Relaxed surfaces of Hf3GaC2 (P63/mmc)

Miller indices refer to the conventional cell with roughly a = 3.3 Å, c = 19.3 Å. A slab's termination, or an adsorbate's site, needn't be the most stable one. Unless it was free, the lattice is the bulk crystal's, which may come from another functional.

A (10-15) slab (20 C, 10 Ga and 30 Hf atoms), relaxed in r2SCAN with the first 24 atoms held:
60
Lattice="3.2913 0 0 1.6456 23.9019 0 0 0 26.1243" pbc="T T F"
Hf 3.291 0.904 10.996
Ga 1.646 6.455 11.568
C 1.646 22.56 11.695
Hf 1.646 3.525 11.76
Hf 3.291 8.817 12.14
C 1.646 10.326 12.076
Hf 3.291 12.005 12.14
Hf 3.291 15.193 12.141
C 1.646 13.685 12.204
Hf 1.646 20.485 12.521
C 1.646 1.45 12.585
Ga 1.646 17.556 12.712
Hf 3.291 23.106 13.284
Ga 3.291 4.755 13.856
Hf 3.291 1.826 14.048
C 3.291 20.861 13.983
Hf 1.646 7.118 14.428
C 3.291 8.626 14.365
Hf 1.646 10.306 14.428
Hf 1.646 13.494 14.429
C 3.291 11.985 14.492
Hf 3.291 18.785 14.809
C 1.646 23.653 14.874
Ga 3.291 15.856 15.001
C 1.646 13.755 7.514
Hf 3.291 12.303 7.611
C 1.646 17.11 7.636
Hf 3.291 15.42 7.698
Hf 3.291 18.569 7.683
Hf 1.646 23.785 8.012
Ga 1.646 20.908 8.127
C 1.646 4.592 8.167
Hf 1.646 2.589 8.755
Hf 3.291 5.224 9.237
C 1.646 0.291 9.375
Ga 3.291 8.074 9.421
C 3.291 12.041 9.783
Hf 1.646 10.535 9.857
Hf 1.646 13.725 9.89
C 3.291 15.387 9.912
Hf 1.646 16.913 9.919
Hf 3.291 22.148 10.246
C 3.291 3.114 10.284
Ga 3.291 19.268 10.446
Hf 1.646 21.407 15.577
Hf 1.646 0.153 16.288
Ga 1.646 3.125 16.27
C 1.646 19.204 16.291
Hf 3.291 8.641 16.607
Hf 3.291 5.478 16.655
C 1.646 6.919 16.694
Hf 3.291 11.753 16.707
C 1.646 10.264 16.791
Ga 1.646 14.248 17.11
C 3.291 22.025 17.19
Hf 1.646 17.105 17.318
Hf 3.291 19.733 17.832
Ga 3.291 1.638 17.999
C 3.291 17.724 18.397
Hf 1.646 22.459 18.522
